Relaxed structures: La4As3Se

One point defect at a time was put into La4As3Se: As vacancy (site 1 of 3); As vacancy (site 2 of 3); As-on-Se antisite. The perfect cell has 32 atoms. Its lattice was held, and the atoms relaxed.

La4As3Se (P2/c), relaxed in r2SCAN+D4:
{"group": "P2/c", "cell": {"a": 7.543, "b": 8.711, "c": 7.542, "beta": 109.5}, "sites": [["As", "2e", 0, 0.1237, 0.25], ["As", "2e", 0, 0.3737, 0.75], ["As", "2f", 0.5, 0.3734, 0.25], ["La", "4g", 0.2436, 0.1287, 0.0007], ["La", "4g", 0.248, 0.3785, 0.4969], ["Se", "2f", 0.5, 0.1238, 0.75]]}

A neutral As vacancy (site 1 of 3) in La4As3Se (P2/c), 32-atom cell, relaxed in r2SCAN:
31
Lattice="5.0402 0 7.1291 0 8.7354 0 -10.0895 0 7.1286" pbc="T T T"
As -0.631 5.474 1.782
La -3.148 1.126 3.593
La 0.643 3.345 3.572
La -3.146 5.429 3.586
La 0.596 7.574 3.602
Se -5.676 1.084 5.347
Se 1.889 1.08 5.347
As -1.886 3.254 5.328
As -5.676 5.474 5.347
As 1.889 5.472 5.347
As -1.886 7.664 5.328
La -8.203 1.126 7.1
La -0.684 1.125 7.133
La 3.135 3.345 7.122
La -8.206 5.429 7.107
La -0.661 5.43 7.121
La -4.366 7.606 7.131
La 3.182 7.574 7.091
La -4.404 3.312 7.156
As -3.156 1.081 8.911
As -6.96 3.251 8.914
As 0.648 3.251 8.909
As -3.156 5.468 8.911
Se -6.955 7.661 8.916
Se 0.643 7.661 8.907
La -5.628 1.125 10.689
La -1.907 3.312 10.666
La -5.651 5.43 10.701
La -1.945 7.606 10.692
As -4.426 3.254 12.495
As -4.426 7.664 12.494

A neutral As vacancy (site 1 of 3) in La4As3Se (P2/c), 32-atom cell, relaxed in PBEsol:
31
Lattice="4.9682 0 7.0312 0 8.611 0 -9.9473 0 7.0321" pbc="T T T"
As -0.622 5.395 1.758
La -3.12 1.102 3.549
La 0.632 3.292 3.528
La -3.104 5.358 3.533
La 0.599 7.472 3.552
Se -5.596 1.071 5.274
Se 1.862 1.068 5.274
As -1.859 3.209 5.255
As -5.596 5.395 5.274
As 1.862 5.392 5.274
As -1.858 7.552 5.255
La -8.072 1.102 6.999
La -0.663 1.101 7.034
La 3.091 3.292 7.019
La -8.088 5.358 7.015
La -0.653 5.36 7.03
La -4.316 7.505 7.037
La 3.125 7.472 6.995
La -4.342 3.259 7.054
As -3.112 1.068 8.79
As -6.863 3.207 8.793
As 0.639 3.207 8.786
As -3.112 5.389 8.79
Se -6.856 7.548 8.795
Se 0.633 7.548 8.784
La -5.56 1.101 10.545
La -1.882 3.259 10.525
La -5.57 5.36 10.549
La -1.907 7.505 10.543
As -4.364 3.209 12.324
As -4.366 7.552 12.324

A neutral As vacancy (site 2 of 3) in La4As3Se (P2/c), 32-atom cell, relaxed in r2SCAN:
31
Lattice="5.0402 0 7.1291 0 8.7354 0 -10.0895 0 7.1286" pbc="T T T"
As -0.631 1.078 1.782
La -3.101 1.125 3.559
La 0.641 3.274 3.569
La -3.191 5.429 3.619
La 0.595 7.643 3.6
Se -5.676 1.081 5.347
Se 1.889 1.084 5.347
As -1.887 3.276 5.329
As -5.676 5.471 5.347
As 1.889 5.474 5.347
As -1.886 7.645 5.329
La -8.251 1.125 7.134
La -0.691 1.122 7.14
La 3.137 3.274 7.125
La -8.16 5.429 7.074
La -0.64 5.428 7.107
La -4.361 7.62 7.134
La 3.183 7.643 7.094
La -4.401 3.297 7.16
As -3.156 1.084 8.911
As -6.958 3.274 8.912
As 0.647 3.274 8.911
As -3.156 5.47 8.911
Se -6.953 7.646 8.911
Se 0.641 7.646 8.911
La -5.62 1.122 10.682
La -1.91 3.297 10.662
La -5.671 5.428 10.715
La -1.95 7.62 10.688
As -4.425 3.276 12.494
As -4.425 7.645 12.493

A neutral As vacancy (site 2 of 3) in La4As3Se (P2/c), 32-atom cell, relaxed in PBEsol:
31
Lattice="4.9682 0 7.0312 0 8.611 0 -9.9473 0 7.0321" pbc="T T T"
As -0.622 1.065 1.758
La -3.07 1.101 3.513
La 0.631 3.22 3.525
La -3.146 5.357 3.565
La 0.599 7.544 3.55
Se -5.596 1.068 5.274
Se 1.862 1.071 5.274
As -1.86 3.23 5.256
As -5.596 5.392 5.274
As 1.862 5.394 5.274
As -1.859 7.534 5.256
La -8.122 1.101 7.035
La -0.673 1.098 7.043
La 3.092 3.22 7.022
La -8.046 5.357 6.982
La -0.633 5.357 7.016
La -4.312 7.519 7.04
La 3.125 7.544 6.997
La -4.339 3.242 7.057
As -3.112 1.07 8.79
As -6.861 3.229 8.79
As 0.637 3.229 8.789
As -3.112 5.391 8.79
Se -6.854 7.535 8.79
Se 0.63 7.535 8.789
La -5.551 1.098 10.536
La -1.885 3.242 10.522
La -1.912 7.519 10.54
La -5.591 5.357 10.563
As -4.363 3.23 12.323
As -4.365 7.534 12.323

A neutral As-on-Se antisite in La4As3Se (P2/c), 32-atom cell, relaxed in r2SCAN:
32
Lattice="5.0402 0 7.1291 0 8.7354 0 -10.0895 0 7.1286" pbc="T T T"
As -0.643 1.086 1.783
As -0.643 5.465 1.784
La 0.625 3.307 3.538
La 0.62 7.614 3.542
La -3.098 1.121 3.561
La -3.144 5.433 3.589
Se -5.67 1.086 5.335
As -1.893 3.265 5.347
As -5.67 5.467 5.334
As -1.893 7.657 5.347
Se 1.883 1.086 5.358
As 1.883 5.467 5.359
La -0.689 1.121 7.132
La 3.167 3.306 7.145
La -0.643 5.433 7.104
La -8.19 5.456 7.127
La 3.206 7.61 7.121
La -8.229 1.095 7.155
La -4.412 3.307 7.155
La -4.407 7.614 7.151
As -3.144 1.086 8.91
As -6.938 3.264 8.911
As 0.627 3.262 8.911
As -3.144 5.465 8.909
As -6.938 7.655 8.911
Se 0.627 7.654 8.911
La -5.647 1.095 10.667
La -1.914 3.306 10.678
La -5.686 5.456 10.695
La -1.953 7.61 10.701
As -4.418 3.263 12.475
As -4.418 7.653 12.475

A neutral As-on-Se antisite in La4As3Se (P2/c), 32-atom cell, relaxed in PBEsol:
32
Lattice="4.9682 0 7.0312 0 8.611 0 -9.9473 0 7.0321" pbc="T T T"
As -0.634 1.071 1.759
As -0.633 5.387 1.759
La -3.067 1.098 3.514
La 0.615 3.253 3.495
La -3.1 5.361 3.534
La 0.613 7.512 3.497
Se -5.591 1.072 5.265
Se 1.857 1.072 5.282
As -1.867 3.219 5.274
As -5.591 5.388 5.264
As 1.856 5.388 5.284
As -1.867 7.546 5.274
La -0.667 1.098 7.033
La 3.118 3.252 7.043
La -8.079 5.379 7.032
La -0.634 5.361 7.013
La 3.148 7.509 7.026
La -8.106 1.079 7.051
La -4.35 3.253 7.052
La -4.347 7.512 7.05
As -3.101 1.071 8.789
As -6.841 3.219 8.79
As 0.617 3.216 8.789
As -3.101 5.387 8.788
As -6.841 7.545 8.79
Se 0.617 7.543 8.789
La -5.575 1.079 10.528
La -1.885 3.252 10.535
La -5.603 5.379 10.548
La -1.914 7.509 10.553
As -4.357 3.219 12.305
As -4.357 7.544 12.305

A neutral As-on-Se antisite in La4As3Se (P2/c), 32-atom cell, relaxed in r2SCAN+D4:
32
Lattice="5.0256 0 7.1096 0 8.7108 0 -10.0607 0 7.1094" pbc="T T T"
As -0.641 1.083 1.778
As -0.641 5.45 1.779
La 0.623 3.297 3.529
La 0.618 7.594 3.533
La -3.091 1.117 3.551
La -3.135 5.419 3.579
Se -5.654 1.083 5.321
Se 1.878 1.083 5.343
As -1.888 3.256 5.332
As -5.654 5.451 5.32
As 1.878 5.451 5.344
As -1.888 7.635 5.332
La -8.205 1.092 7.135
La -0.685 1.117 7.113
La -4.4 3.297 7.135
La 3.157 3.296 7.125
La -8.167 5.44 7.108
La -0.641 5.419 7.085
La -4.395 7.594 7.131
La 3.195 7.59 7.102
As -3.135 1.083 8.886
As -6.918 3.255 8.887
As 0.625 3.252 8.887
As -3.135 5.45 8.885
As -6.918 7.633 8.887
Se 0.625 7.633 8.887
La -5.632 1.092 10.639
La -1.908 3.296 10.649
La -5.67 5.44 10.665
La -1.946 7.59 10.672
As -4.406 3.254 12.442
As -4.406 7.632 12.442
